Relaxed structures from a DFT study of the etch step (*NH)2(*O)Si(OH) + HCl(g) → (*NH)(*O)SiCl(OH) + *NH2 (HCl breaking the Si-N back bond) on amorphous Si2N2O with 1.7 NH2, 3.4 OH and 3.4 NH per nm²

They can include metastable forms, forms that only their symmetry keeps from distorting, and reference structures, such as a clean host or a free molecule. Many lattices were held, and may come from another functional. Learned potentials proposed many of the starting structures, and made any amorphous part.

A slab (1 Cl, 25 H, 38 N, 18 O and 35 Si atoms), relaxed in r2SCAN+rVV10 with the first 43 atoms held:
117
Lattice="10.922 0 0 0.0679 10.7905 0 0 0 27.5" pbc="T T F"
H 0.708 9.594 6
H 10.115 7.177 6.79
N 0.896 10.101 6.853
H 7.609 5.787 6.981
H 4.85 7.588 7.139
H 3.106 3.447 7.18
H 0.412 4.178 7.151
H 6.426 8.573 7.28
H 3.903 5.499 7.486
H 7.761 3.693 7.649
O 9.733 1.228 7.785
H 4.053 0.94 7.923
N 7.094 8.241 7.956
Si 10.594 10.637 7.956
N 2.712 3.195 8.079
Si 4.576 6.609 8.206
Si 7.427 6.565 8.23
Si 10.137 7.73 8.165
N 9.49 9.339 8.226
N 7.232 0.273 8.261
Si 1.631 9.395 8.302
H 3.095 9.39 8.338
N 7.762 3.069 8.437
Si 1.142 3.917 8.402
H 6.286 0.528 8.525
Si 8.35 1.501 8.583
N 0.922 7.84 8.628
Si 3.59 1.934 8.909
Si 7.85 9.495 8.861
N 6.018 6.035 9.082
N 8.939 6.819 9.06
N 0.775 10.541 9.269
N 3.588 7.161 9.469
O 0.424 2.97 9.571
N 1.164 5.246 9.554
Si 1.85 6.815 9.665
O 4.874 2.335 9.835
O 2.588 1.441 10.069
Si 8.107 3.356 10.133
N 8.503 1.684 10.305
N 9.365 4.446 10.44
Si 9.002 6.091 10.548
Si 0.161 4.258 10.594
Si 1.459 0.438 10.606
N 7.646 9.663 10.609
Si 6.162 5.467 10.728
N 6.687 3.831 10.952
Si 3.833 7.18 11.188
Si 7.759 0.544 11.26
Si 5.561 2.574 11.293
O 10.339 6.591 11.305
N 2.1 7.252 11.348
O 2.45 10.035 11.272
N 7.521 6.313 11.382
O 4.8 5.9 11.501
N 0.424 1.043 11.877
N 6.261 1.119 11.973
O 4.379 8.378 12.143
Si 1.807 8.779 12.069
N 0.135 9.111 12.063
O 4.568 3.403 12.262
N 0.437 4.013 12.333
Si 7.948 9.214 12.319
Si 10.41 7.657 12.546
N 8.798 10.727 12.533
Si 10.464 10.614 12.683
Si 0.854 2.389 12.865
Si 7.989 6.413 13.028
N 8.814 7.916 12.962
N 2.465 2.217 13.324
N 6.623 9.329 13.41
Si 5.928 0.186 13.467
Si 3.701 3.351 13.6
Si 10.703 5.11 13.609
N 8.975 5.148 13.714
N 0.347 6.749 13.702
N 2.306 8.671 13.72
Si 3.985 8.977 13.669
N 4.315 10.677 13.761
O 3.151 4.784 14.145
O 0.026 2.156 14.291
N 6.875 6.447 14.3
O 10.761 10.476 14.293
Si 3.271 1.13 14.438
O 6.65 0.984 14.701
Si 6.451 8.097 14.708
N 4.427 2.406 14.819
O 6.884 3.653 14.842
Si 1.354 7.691 14.776
Si 7.708 5.047 15.001
N 4.778 8.2 14.951
N 0.555 4.546 15.142
H 0.457 3.517 15.172
Si 0.341 0.853 15.272
Si 6.038 2.344 15.391
H 4.264 7.464 15.426
N 2.038 0.69 15.532
Si 2.296 5.011 15.514
H 10.728 9.079 15.575
N 2.29 6.669 15.796
O 0.475 8.466 15.905
H 10.926 4.821 15.978
O 7.403 8.447 15.988
H 2.27 0.116 16.336
H 7.419 9.365 16.281
O 10.412 0.854 16.624
N 8.206 5.313 16.578
O 2.72 4.105 16.761
H 2.185 6.927 16.774
H 8.421 6.256 16.875
N 6.07 2.156 17.07
H 10.553 1.633 17.223
H 8.631 4.614 17.176
H 1.959 3.814 17.334
H 6.939 1.995 17.559
H 5.442 2.718 17.627
Cl 10.906 3.532 17.966

A slab (1 Cl, 25 H, 38 N, 18 O and 35 Si atoms), relaxed in r2SCAN+rVV10 with the first 43 atoms held:
117
Lattice="10.922 0 0 0.0679 10.7905 0 0 0 27.5" pbc="T T F"
H 0.708 9.594 6
H 10.115 7.177 6.79
N 0.896 10.101 6.853
H 7.609 5.787 6.981
H 4.85 7.588 7.139
H 3.106 3.447 7.18
H 0.412 4.178 7.151
H 6.426 8.573 7.28
H 3.903 5.499 7.486
H 7.761 3.693 7.649
O 9.733 1.228 7.785
H 4.053 0.94 7.923
N 7.094 8.241 7.956
Si 10.594 10.637 7.956
N 2.712 3.195 8.079
Si 4.576 6.609 8.206
Si 7.427 6.565 8.23
Si 10.137 7.73 8.165
N 9.49 9.339 8.226
N 7.232 0.273 8.261
Si 1.631 9.395 8.302
H 3.095 9.39 8.338
N 7.762 3.069 8.437
Si 1.142 3.917 8.402
H 6.286 0.528 8.525
Si 8.35 1.501 8.583
N 0.922 7.84 8.628
Si 3.59 1.934 8.909
Si 7.85 9.495 8.861
N 6.018 6.035 9.082
N 8.939 6.819 9.06
N 0.775 10.541 9.269
N 3.588 7.161 9.469
O 0.424 2.97 9.571
N 1.164 5.246 9.554
Si 1.85 6.815 9.665
O 4.874 2.335 9.835
O 2.588 1.441 10.069
Si 8.107 3.356 10.133
N 8.503 1.684 10.305
N 9.365 4.446 10.44
Si 9.002 6.091 10.548
Si 0.161 4.258 10.594
Si 1.465 0.427 10.614
N 7.654 9.669 10.609
Si 6.158 5.463 10.717
N 6.688 3.832 10.952
Si 3.835 7.16 11.186
Si 7.772 0.546 11.262
Si 5.565 2.575 11.29
N 7.506 6.335 11.346
O 10.334 6.604 11.302
O 2.449 10.01 11.276
N 2.104 7.236 11.351
O 4.787 5.868 11.488
N 0.449 1.016 11.908
N 6.278 1.128 11.981
O 4.413 8.34 12.149
Si 1.809 8.754 12.081
N 0.144 9.085 12.118
O 4.578 3.379 12.279
N 0.393 4.001 12.339
Si 7.964 9.218 12.31
N 8.809 10.729 12.535
Si 10.418 7.617 12.584
Si 10.471 10.595 12.709
Si 0.835 2.408 12.876
Si 7.954 6.44 12.986
N 8.814 7.918 12.963
N 2.454 2.26 13.327
Si 5.921 0.181 13.446
N 6.634 9.341 13.399
Si 3.699 3.371 13.611
Si 10.652 5.037 13.702
N 8.904 5.174 13.672
N 0.344 6.688 13.731
N 2.341 8.601 13.724
Si 4.004 8.968 13.653
N 4.3 10.68 13.69
O 3.319 4.826 14.211
N 6.804 6.465 14.224
O 10.932 2.117 14.279
Si 3.256 1.12 14.371
O 10.689 10.443 14.351
O 6.601 0.96 14.737
O 6.849 3.643 14.738
Si 6.463 8.107 14.686
N 4.396 2.381 14.83
Si 1.427 7.559 14.771
Si 7.643 5.058 14.909
N 4.812 8.304 14.993
Si 0.362 0.844 15.232
N 0.267 4.515 15.228
Si 6.018 2.372 15.328
N 2.048 0.579 15.455
H 10.854 9.005 15.517
H 10.863 3.637 15.592
H 4.31 7.643 15.571
Si 3.274 5.205 15.8
H 0.135 5.235 15.928
N 2.408 6.654 15.865
O 0.585 8.403 15.904
O 7.465 8.422 15.948
H 2.299 10.495 15.94
H 7.606 9.357 16.13
O 4.778 5.421 16.396
N 8.133 5.23 16.522
O 10.51 0.945 16.658
H 5.169 4.648 16.836
H 8.33 6.176 16.828
H 2.217 6.978 16.808
N 6.092 2.542 17.04
Cl 2.519 3.798 17.131
H 7.614 4.73 17.229
H 0.139 1.172 17.411
H 6.986 2.388 17.49
H 5.368 2.068 17.565

A slab (1 Cl, 25 H, 38 N, 18 O and 35 Si atoms), relaxed in r2SCAN+rVV10 with the first 43 atoms held:
117
Lattice="10.922 0 0 0.0679 10.7905 0 0 0 27.5" pbc="T T F"
H 0.708 9.594 6
H 10.115 7.177 6.79
N 0.896 10.101 6.853
H 7.609 5.787 6.981
H 4.85 7.588 7.139
H 3.106 3.447 7.18
H 0.412 4.178 7.151
H 6.426 8.573 7.28
H 3.903 5.499 7.486
H 7.761 3.693 7.649
O 9.733 1.228 7.785
H 4.053 0.94 7.923
N 7.094 8.241 7.956
Si 10.594 10.637 7.956
N 2.712 3.195 8.079
Si 4.576 6.609 8.206
Si 7.427 6.565 8.23
Si 10.137 7.73 8.165
N 9.49 9.339 8.226
N 7.232 0.273 8.261
Si 1.631 9.395 8.302
H 3.095 9.39 8.338
N 7.762 3.069 8.437
Si 1.142 3.917 8.402
H 6.286 0.528 8.525
Si 8.35 1.501 8.583
N 0.922 7.84 8.628
Si 3.59 1.934 8.909
Si 7.85 9.495 8.861
N 6.018 6.035 9.082
N 8.939 6.819 9.06
N 0.775 10.541 9.269
N 3.588 7.161 9.469
O 0.424 2.97 9.571
N 1.164 5.246 9.554
Si 1.85 6.815 9.665
O 4.874 2.335 9.835
O 2.588 1.441 10.069
Si 8.107 3.356 10.133
N 8.503 1.684 10.305
N 9.365 4.446 10.44
Si 9.002 6.091 10.548
Si 0.161 4.258 10.594
Si 1.458 0.441 10.605
N 7.658 9.655 10.613
Si 6.168 5.469 10.734
N 6.687 3.829 10.954
Si 3.838 7.174 11.183
Si 7.766 0.535 11.254
Si 5.567 2.566 11.29
O 10.342 6.616 11.276
N 2.104 7.255 11.346
O 2.456 10.038 11.265
N 7.527 6.312 11.404
O 4.797 5.889 11.501
N 0.431 1.038 11.882
N 6.264 1.104 11.96
O 4.398 8.38 12.12
Si 1.817 8.782 12.058
N 0.148 9.11 12.097
O 4.587 3.362 12.291
N 0.426 4.02 12.314
Si 7.958 9.206 12.326
Si 10.432 7.635 12.546
N 8.8 10.727 12.536
Si 10.465 10.618 12.679
Si 0.832 2.42 12.857
N 8.84 7.919 12.979
Si 8.014 6.419 13.054
N 2.446 2.222 13.318
Si 5.927 0.175 13.448
N 6.631 9.328 13.417
Si 3.675 3.368 13.598
Si 4.012 8.97 13.647
Si 10.739 5.051 13.711
N 0.375 6.72 13.689
N 2.332 8.666 13.705
N 4.31 10.68 13.75
N 8.988 5.146 13.753
O 3.167 4.812 14.11
O 10.876 2.159 14.236
O 10.717 10.494 14.327
Si 3.245 1.125 14.408
N 6.926 6.48 14.35
O 6.612 1.011 14.681
Si 1.423 7.625 14.721
O 6.722 3.73 14.751
Si 6.461 8.12 14.755
N 4.361 2.415 14.876
N 4.779 8.193 14.936
Si 7.703 5.018 14.988
N 0.615 4.543 15.139
Si 0.326 0.931 15.236
Si 6.022 2.379 15.339
H 10.968 9.276 15.255
H 4.261 7.446 15.392
N 2.006 0.701 15.516
Si 2.239 4.979 15.477
H 0.232 3.776 15.67
N 2.328 6.656 15.789
O 0.516 8.559 15.768
O 7.235 8.658 16.071
H 2.211 0.049 16.266
H 3.341 3.354 16.455
H 7.981 8.203 16.49
N 8.167 4.981 16.595
H 9.555 0.931 16.692
O 10.513 1.02 16.67
O 2.823 4.13 16.728
H 10.644 8.085 16.733
H 2.245 6.921 16.765
N 6.366 2.273 17.007
H 8.809 5.64 17.018
H 8.03 4.137 17.133
H 6.316 1.357 17.432
H 6.001 2.971 17.641
Cl 9.768 7.652 17.79

A slab (1 Cl, 25 H, 38 N, 18 O and 35 Si atoms), relaxed in r2SCAN+rVV10 with the first 43 atoms held:
117
Lattice="10.922 0 0 0.0679 10.7905 0 0 0 27.5" pbc="T T F"
H 0.708 9.594 6
H 10.115 7.177 6.79
N 0.896 10.101 6.853
H 7.609 5.787 6.981
H 4.85 7.588 7.139
H 3.106 3.447 7.18
H 0.412 4.178 7.151
H 6.426 8.573 7.28
H 3.903 5.499 7.486
H 7.761 3.693 7.649
O 9.733 1.228 7.785
H 4.053 0.94 7.923
N 7.094 8.241 7.956
Si 10.594 10.637 7.956
N 2.712 3.195 8.079
Si 4.576 6.609 8.206
Si 7.427 6.565 8.23
Si 10.137 7.73 8.165
N 9.49 9.339 8.226
N 7.232 0.273 8.261
Si 1.631 9.395 8.302
H 3.095 9.39 8.338
N 7.762 3.069 8.437
Si 1.142 3.917 8.402
H 6.286 0.528 8.525
Si 8.35 1.501 8.583
N 0.922 7.84 8.628
Si 3.59 1.934 8.909
Si 7.85 9.495 8.861
N 6.018 6.035 9.082
N 8.939 6.819 9.06
N 0.775 10.541 9.269
N 3.588 7.161 9.469
O 0.424 2.97 9.571
N 1.164 5.246 9.554
Si 1.85 6.815 9.665
O 4.874 2.335 9.835
O 2.588 1.441 10.069
Si 8.107 3.356 10.133
N 8.503 1.684 10.305
N 9.365 4.446 10.44
Si 9.002 6.091 10.548
Si 0.161 4.258 10.594
Si 1.458 0.439 10.607
N 7.651 9.656 10.613
Si 6.161 5.464 10.728
N 6.687 3.827 10.954
Si 3.834 7.177 11.19
Si 7.765 0.535 11.252
Si 5.571 2.561 11.287
O 10.338 6.603 11.292
N 2.103 7.255 11.349
O 2.451 10.034 11.27
N 7.521 6.308 11.383
O 4.793 5.887 11.497
N 0.43 1.039 11.883
N 6.264 1.103 11.96
O 4.39 8.372 12.148
Si 1.805 8.779 12.067
N 0.133 9.105 12.068
O 4.602 3.355 12.301
N 0.415 4.018 12.324
Si 7.953 9.215 12.331
N 8.798 10.731 12.533
Si 10.417 7.641 12.55
Si 10.464 10.61 12.675
Si 0.826 2.414 12.865
Si 7.988 6.416 13.027
N 8.819 7.914 12.969
N 2.445 2.232 13.328
N 6.633 9.347 13.434
Si 5.921 0.192 13.456
Si 3.676 3.373 13.594
Si 10.731 5.074 13.703
N 0.357 6.742 13.705
N 2.306 8.683 13.719
Si 3.985 8.982 13.667
N 8.972 5.157 13.756
N 4.305 10.695 13.755
O 3.162 4.828 14.074
O 10.897 2.144 14.263
N 6.848 6.455 14.272
O 10.725 10.462 14.302
Si 3.239 1.133 14.42
O 6.594 1.054 14.679
Si 6.447 8.103 14.723
Si 1.365 7.683 14.774
N 4.347 2.444 14.902
O 6.732 3.778 14.946
Si 7.705 5.084 14.997
N 4.775 8.231 14.963
Si 0.323 0.869 15.23
N 0.596 4.567 15.152
Si 6.007 2.388 15.41
Si 2.228 5.029 15.423
H 4.261 7.493 15.44
N 2.009 0.684 15.523
H 0.338 3.657 15.508
H 10.763 9.086 15.533
N 2.34 6.68 15.777
O 0.494 8.477 15.905
O 7.365 8.492 16.017
H 2.281 10.766 16.222
H 3.341 3.35 16.32
H 7.811 7.733 16.421
N 8.368 5.376 16.533
H 9.377 5.44 16.596
H 9.538 0.889 16.663
O 10.498 0.961 16.66
O 2.865 4.143 16.661
H 2.202 6.919 16.755
N 6.297 2.189 17.07
H 4.13 4.943 17.339
H 7.969 4.951 17.356
H 6.17 1.28 17.49
H 6.083 2.931 17.721
Cl 5.213 5.594 17.77

A slab (1 Cl, 25 H, 38 N, 18 O and 35 Si atoms), relaxed in r2SCAN+rVV10 with the first 43 atoms held:
117
Lattice="10.922 0 0 0.0679 10.7905 0 0 0 27.5" pbc="T T F"
H 0.708 9.594 6
H 10.115 7.177 6.79
N 0.896 10.101 6.853
H 7.609 5.787 6.981
H 4.85 7.588 7.139
H 3.106 3.447 7.18
H 0.412 4.178 7.151
H 6.426 8.573 7.28
H 3.903 5.499 7.486
H 7.761 3.693 7.649
O 9.733 1.228 7.785
H 4.053 0.94 7.923
N 7.094 8.241 7.956
Si 10.594 10.637 7.956
N 2.712 3.195 8.079
Si 4.576 6.609 8.206
Si 7.427 6.565 8.23
Si 10.137 7.73 8.165
N 9.49 9.339 8.226
N 7.232 0.273 8.261
Si 1.631 9.395 8.302
H 3.095 9.39 8.338
N 7.762 3.069 8.437
Si 1.142 3.917 8.402
H 6.286 0.528 8.525
Si 8.35 1.501 8.583
N 0.922 7.84 8.628
Si 3.59 1.934 8.909
Si 7.85 9.495 8.861
N 6.018 6.035 9.082
N 8.939 6.819 9.06
N 0.775 10.541 9.269
N 3.588 7.161 9.469
O 0.424 2.97 9.571
N 1.164 5.246 9.554
Si 1.85 6.815 9.665
O 4.874 2.335 9.835
O 2.588 1.441 10.069
Si 8.107 3.356 10.133
N 8.503 1.684 10.305
N 9.365 4.446 10.44
Si 9.002 6.091 10.548
Si 0.161 4.258 10.594
Si 1.458 0.44 10.609
N 7.653 9.661 10.61
Si 6.166 5.467 10.73
N 6.688 3.83 10.952
Si 3.835 7.17 11.186
Si 7.768 0.54 11.257
Si 5.567 2.571 11.288
O 10.341 6.611 11.282
N 2.103 7.254 11.348
O 2.453 10.034 11.271
N 7.524 6.311 11.393
O 4.796 5.886 11.498
N 0.432 1.036 11.891
N 6.27 1.117 11.972
O 4.395 8.365 12.139
Si 1.811 8.778 12.066
N 0.142 9.107 12.086
O 4.583 3.372 12.279
N 0.412 4.016 12.322
Si 7.96 9.209 12.315
Si 10.426 7.637 12.548
N 8.799 10.727 12.535
Si 10.464 10.611 12.685
Si 0.828 2.418 12.869
Si 8.005 6.416 13.041
N 8.829 7.917 12.968
N 2.448 2.233 13.316
Si 5.921 0.179 13.444
N 6.628 9.336 13.401
Si 3.677 3.377 13.589
Si 10.728 5.064 13.714
N 0.365 6.731 13.696
N 2.321 8.665 13.718
Si 3.999 8.97 13.656
N 4.307 10.679 13.73
N 8.975 5.157 13.763
O 3.174 4.82 14.104
O 10.904 2.137 14.269
N 6.876 6.468 14.302
O 10.707 10.464 14.325
Si 3.253 1.128 14.388
O 6.59 0.976 14.721
Si 6.461 8.112 14.706
O 6.756 3.708 14.756
Si 1.398 7.639 14.752
N 4.372 2.417 14.856
Si 7.673 5.044 14.986
N 4.787 8.222 14.96
N 0.606 4.554 15.139
Si 0.344 0.872 15.23
Si 6.026 2.377 15.35
H 4.272 7.469 15.412
H 10.828 9.141 15.422
N 2.033 0.649 15.492
Si 2.236 4.986 15.466
H 0.266 3.729 15.604
N 2.341 6.657 15.79
O 0.505 8.499 15.853
O 7.42 8.502 15.972
H 7.532 9.443 16.139
H 2.304 10.652 16.102
H 3.38 3.368 16.413
O 10.461 0.915 16.634
N 8.052 5.123 16.619
O 2.801 4.096 16.702
H 2.188 6.882 16.77
N 6.317 2.327 17.025
H 8.627 5.862 17.006
H 8.147 4.259 17.135
H 10.84 7.734 17.164
H 0.028 1.142 17.428
H 6.219 1.457 17.526
H 6.038 3.107 17.604
Cl 10.543 7.053 18.272

A slab (1 Cl, 25 H, 38 N, 18 O and 35 Si atoms), relaxed in r2SCAN+rVV10 with the first 43 atoms held:
117
Lattice="10.922 0 0 0.0679 10.7905 0 0 0 27.5" pbc="T T F"
H 0.708 9.594 6
H 10.115 7.177 6.79
N 0.896 10.101 6.853
H 7.609 5.787 6.981
H 4.85 7.588 7.139
H 3.106 3.447 7.18
H 0.412 4.178 7.151
H 6.426 8.573 7.28
H 3.903 5.499 7.486
H 7.761 3.693 7.649
O 9.733 1.228 7.785
H 4.053 0.94 7.923
N 7.094 8.241 7.956
Si 10.594 10.637 7.956
N 2.712 3.195 8.079
Si 4.576 6.609 8.206
Si 7.427 6.565 8.23
Si 10.137 7.73 8.165
N 9.49 9.339 8.226
N 7.232 0.273 8.261
Si 1.631 9.395 8.302
H 3.095 9.39 8.338
N 7.762 3.069 8.437
Si 1.142 3.917 8.402
H 6.286 0.528 8.525
Si 8.35 1.501 8.583
N 0.922 7.84 8.628
Si 3.59 1.934 8.909
Si 7.85 9.495 8.861
N 6.018 6.035 9.082
N 8.939 6.819 9.06
N 0.775 10.541 9.269
N 3.588 7.161 9.469
O 0.424 2.97 9.571
N 1.164 5.246 9.554
Si 1.85 6.815 9.665
O 4.874 2.335 9.835
O 2.588 1.441 10.069
Si 8.107 3.356 10.133
N 8.503 1.684 10.305
N 9.365 4.446 10.44
Si 9.002 6.091 10.548
Si 0.161 4.258 10.594
Si 1.455 0.444 10.609
N 7.655 9.66 10.613
Si 6.158 5.462 10.726
N 6.685 3.828 10.958
Si 3.829 7.173 11.19
Si 7.767 0.542 11.259
Si 5.561 2.566 11.295
O 10.328 6.598 11.303
N 2.099 7.251 11.347
O 2.447 10.033 11.268
N 7.524 6.309 11.38
O 4.793 5.885 11.497
N 0.426 1.047 11.876
N 6.263 1.108 11.966
N 0.121 9.103 12.032
O 4.386 8.366 12.149
Si 1.792 8.779 12.057
O 4.603 3.351 12.326
N 0.402 4.018 12.332
Si 7.962 9.225 12.322
N 8.799 10.736 12.54
Si 10.423 7.645 12.551
Si 10.472 10.611 12.668
Si 0.81 2.411 12.892
Si 8.001 6.439 13.009
N 8.822 7.926 12.98
N 2.437 2.226 13.33
Si 5.902 0.186 13.447
N 6.626 9.341 13.412
Si 3.663 3.363 13.618
Si 10.755 5.068 13.726
N 0.354 6.742 13.702
N 2.286 8.678 13.711
Si 3.954 8.987 13.655
N 4.289 10.689 13.738
N 8.971 5.185 13.801
O 3.175 4.817 14.112
N 6.795 6.438 14.209
O 10.869 2.12 14.27
O 10.771 10.423 14.269
Si 3.216 1.12 14.422
O 6.571 0.996 14.709
Si 6.407 8.092 14.661
O 6.81 3.66 14.821
Si 1.36 7.674 14.784
N 4.341 2.411 14.911
Si 7.607 5.045 14.865
N 4.754 8.228 14.952
N 0.632 4.547 15.14
Si 0.29 0.842 15.239
Si 5.981 2.355 15.405
H 4.211 7.49 15.405
N 1.993 0.667 15.516
Si 2.251 5.015 15.481
H 10.774 9.094 15.568
H 0.193 3.899 15.788
N 2.36 6.69 15.776
O 0.488 8.456 15.92
O 7.388 8.324 15.963
H 7.558 9.235 16.229
H 2.261 10.774 16.239
H 3.356 3.414 16.51
O 10.374 0.727 16.594
N 7.932 5.408 16.6
O 2.846 4.202 16.75
H 8.219 6.387 16.712
H 2.213 6.926 16.754
H 8.661 4.717 17.046
H 10.136 1.547 17.089
N 6.189 2.451 17.083
H 7.083 5.266 17.152
H 7.138 2.471 17.453
H 5.575 1.954 17.71
Cl 9.607 3.351 17.8

A slab (1 Cl, 25 H, 38 N, 18 O and 35 Si atoms), relaxed in r2SCAN+rVV10 with the first 43 atoms held:
117
Lattice="10.922 0 0 0.0679 10.7905 0 0 0 27.5" pbc="T T F"
H 0.708 9.594 6
H 10.115 7.177 6.79
N 0.896 10.101 6.853
H 7.609 5.787 6.981
H 4.85 7.588 7.139
H 3.106 3.447 7.18
H 0.412 4.178 7.151
H 6.426 8.573 7.28
H 3.903 5.499 7.486
H 7.761 3.693 7.649
O 9.733 1.228 7.785
H 4.053 0.94 7.923
N 7.094 8.241 7.956
Si 10.594 10.637 7.956
N 2.712 3.195 8.079
Si 4.576 6.609 8.206
Si 7.427 6.565 8.23
Si 10.137 7.73 8.165
N 9.49 9.339 8.226
N 7.232 0.273 8.261
Si 1.631 9.395 8.302
H 3.095 9.39 8.338
N 7.762 3.069 8.437
Si 1.142 3.917 8.402
H 6.286 0.528 8.525
Si 8.35 1.501 8.583
N 0.922 7.84 8.628
Si 3.59 1.934 8.909
Si 7.85 9.495 8.861
N 6.018 6.035 9.082
N 8.939 6.819 9.06
N 0.775 10.541 9.269
N 3.588 7.161 9.469
O 0.424 2.97 9.571
N 1.164 5.246 9.554
Si 1.85 6.815 9.665
O 4.874 2.335 9.835
O 2.588 1.441 10.069
Si 8.107 3.356 10.133
N 8.503 1.684 10.305
N 9.365 4.446 10.44
Si 9.002 6.091 10.548
Si 0.161 4.258 10.594
Si 1.464 0.431 10.612
N 7.655 9.664 10.612
Si 6.155 5.46 10.716
N 6.688 3.831 10.953
Si 3.837 7.169 11.188
Si 7.772 0.543 11.261
Si 5.566 2.571 11.288
N 7.503 6.331 11.349
O 10.33 6.607 11.303
O 2.444 10.012 11.274
N 2.105 7.24 11.351
O 4.791 5.878 11.492
N 0.45 1.024 11.903
N 6.275 1.121 11.972
Si 1.803 8.757 12.078
N 0.136 9.083 12.113
O 4.413 8.351 12.152
O 4.571 3.38 12.261
N 0.4 4.008 12.34
Si 7.965 9.218 12.317
N 8.812 10.728 12.533
Si 10.408 7.618 12.586
Si 10.476 10.601 12.701
Si 0.839 2.412 12.878
Si 7.94 6.426 12.99
N 8.801 7.907 12.976
N 2.454 2.267 13.339
N 6.64 9.347 13.412
Si 5.922 0.194 13.452
Si 3.708 3.374 13.604
Si 10.67 5.043 13.711
N 8.917 5.16 13.656
N 0.344 6.696 13.73
N 2.337 8.619 13.722
Si 4 8.988 13.653
N 4.299 10.699 13.703
O 3.311 4.847 14.166
O 10.925 2.133 14.278
N 6.804 6.449 14.254
O 10.725 10.453 14.331
Si 3.262 1.144 14.402
O 6.626 0.989 14.705
Si 6.491 8.14 14.712
N 4.416 2.403 14.825
O 6.783 3.715 14.798
Si 1.407 7.597 14.768
Si 7.717 5.041 14.922
N 4.827 8.312 14.975
Si 0.359 0.859 15.242
N 0.156 4.555 15.287
Si 6.041 2.367 15.362
H 5.434 5.875 15.384
N 2.043 0.646 15.493
H 10.834 9.037 15.521
H 0.224 3.606 15.601
Si 3.374 5.301 15.735
H 4.314 7.807 15.682
H 0.729 5.186 15.826
N 2.364 6.658 15.85
O 0.552 8.416 15.899
O 7.426 8.456 16.008
O 4.921 5.551 16.157
H 2.324 10.705 16.164
H 7.882 7.675 16.361
N 8.299 5.363 16.487
H 9.304 5.217 16.559
H 9.6 0.885 16.7
O 10.56 0.957 16.685
H 2.149 6.938 16.803
N 6.329 2.266 17.037
Cl 2.736 3.964 17.157
H 7.825 4.924 17.266
H 6.263 1.35 17.459
H 5.874 2.949 17.629

A slab (1 Cl, 25 H, 38 N, 18 O and 35 Si atoms), relaxed in r2SCAN+rVV10 with the first 43 atoms held:
117
Lattice="10.922 0 0 0.0679 10.7905 0 0 0 27.5" pbc="T T F"
H 0.708 9.594 6
H 10.115 7.177 6.79
N 0.896 10.101 6.853
H 7.609 5.787 6.981
H 4.85 7.588 7.139
H 3.106 3.447 7.18
H 0.412 4.178 7.151
H 6.426 8.573 7.28
H 3.903 5.499 7.486
H 7.761 3.693 7.649
O 9.733 1.228 7.785
H 4.053 0.94 7.923
N 7.094 8.241 7.956
Si 10.594 10.637 7.956
N 2.712 3.195 8.079
Si 4.576 6.609 8.206
Si 7.427 6.565 8.23
Si 10.137 7.73 8.165
N 9.49 9.339 8.226
N 7.232 0.273 8.261
Si 1.631 9.395 8.302
H 3.095 9.39 8.338
N 7.762 3.069 8.437
Si 1.142 3.917 8.402
H 6.286 0.528 8.525
Si 8.35 1.501 8.583
N 0.922 7.84 8.628
Si 3.59 1.934 8.909
Si 7.85 9.495 8.861
N 6.018 6.035 9.082
N 8.939 6.819 9.06
N 0.775 10.541 9.269
N 3.588 7.161 9.469
O 0.424 2.97 9.571
N 1.164 5.246 9.554
Si 1.85 6.815 9.665
O 4.874 2.335 9.835
O 2.588 1.441 10.069
Si 8.107 3.356 10.133
N 8.503 1.684 10.305
N 9.365 4.446 10.44
Si 9.002 6.091 10.548
Si 0.161 4.258 10.594
Si 1.463 0.429 10.615
N 7.653 9.668 10.613
Si 6.155 5.46 10.713
N 6.688 3.831 10.953
Si 3.837 7.16 11.186
Si 7.772 0.544 11.261
Si 5.569 2.569 11.289
N 7.501 6.341 11.328
O 10.332 6.602 11.309
O 2.445 10.011 11.278
N 2.105 7.235 11.352
O 4.784 5.864 11.485
N 0.447 1.018 11.911
N 6.28 1.123 11.979
O 4.418 8.342 12.145
Si 1.808 8.752 12.079
N 0.142 9.081 12.12
O 4.577 3.372 12.273
N 0.384 4.005 12.349
Si 7.96 9.224 12.323
N 8.81 10.732 12.536
Si 10.412 7.616 12.59
Si 10.471 10.594 12.71
Si 0.827 2.41 12.881
Si 7.933 6.447 12.965
N 8.806 7.916 12.965
N 2.446 2.27 13.332
N 6.637 9.345 13.422
Si 5.928 0.187 13.459
Si 3.701 3.37 13.604
N 8.886 5.173 13.641
Si 4.011 8.974 13.648
Si 10.626 5.045 13.714
N 0.338 6.69 13.745
N 2.346 8.599 13.721
N 4.302 10.688 13.685
O 3.341 4.835 14.205
N 6.763 6.456 14.18
O 0.017 2.12 14.297
O 10.7 10.437 14.346
Si 3.254 1.122 14.371
O 6.599 0.996 14.727
O 6.8 3.684 14.717
Si 6.464 8.102 14.707
N 4.383 2.387 14.835
Si 1.435 7.564 14.769
Si 7.629 5.077 14.87
N 4.809 8.317 14.993
Si 0.363 0.832 15.238
Si 6.008 2.394 15.321
N 0.065 4.554 15.303
N 2.052 0.571 15.453
H 0.168 3.596 15.578
H 4.303 7.689 15.6
H 10.848 8.978 15.569
H 0.65 5.17 15.845
Si 3.342 5.217 15.79
N 2.414 6.63 15.861
O 0.619 8.402 15.924
H 2.308 10.482 15.926
O 7.41 8.385 16.001
H 7.883 7.592 16.305
O 4.833 5.385 16.421
N 8.204 5.411 16.443
H 9.18 5.153 16.572
O 10.525 0.951 16.667
H 5.191 4.569 16.827
H 2.223 6.956 16.805
N 6.08 2.612 17.029
Cl 2.504 3.804 17.072
H 7.642 5.171 17.248
H 0.17 1.043 17.436
H 7 2.558 17.452
H 5.443 2.04 17.571
